Relaxed crystal structures

CoAs2O6 (P-31m), relaxed in r2SCAN:
{"group": "P-31m", "cell": {"a": 4.787, "c": 4.477}, "sites": [["Co", "1a", 0, 0, 0], ["As", "2d", "1/3", "2/3", 0.5], ["O", "6k", 0.3625, 0, 0.2749]]}

Mn(SeO3)2 (P21/c), relaxed in r2SCAN:
{"group": "P2_1/c", "cell": {"a": 5.067, "b": 6.815, "c": 8.806, "beta": 124.27}, "sites": [["Mn", "2a", 0, 0, 0], ["Se", "4e", 0.3121, 0.1731, 0.7983], ["O", "4e", 0.194, 0.0866, 0.2443], ["O", "4e", 0.2865, 0.7163, 0.5866], ["O", "4e", 0.2909, 0.1596, 0.9874]]}

Ti(SeO3)2 (P21/c), relaxed in r2SCAN:
{"group": "P2_1/c", "cell": {"a": 5.216, "b": 7.31, "c": 9.15, "beta": 123.86}, "sites": [["Ti", "2a", 0, 0, 0], ["Se", "4e", 0.2985, 0.1666, 0.7872], ["O", "4e", 0.1883, 0.1113, 0.2315], ["O", "4e", 0.3142, 0.695, 0.6048], ["O", "4e", 0.2639, 0.1515, 0.9624]]}

Sn(SeO3)2 (P21/c), relaxed in r2SCAN:
{"group": "P2_1/c", "cell": {"a": 5.312, "b": 7.341, "c": 9.299, "beta": 123.84}, "sites": [["Sn", "2a", 0, 0, 0], ["Se", "4e", 0.3105, 0.1768, 0.7983], ["O", "4e", 0.1984, 0.1016, 0.2457], ["O", "4e", 0.3089, 0.711, 0.5968], ["O", "4e", 0.2877, 0.1626, 0.975]]}
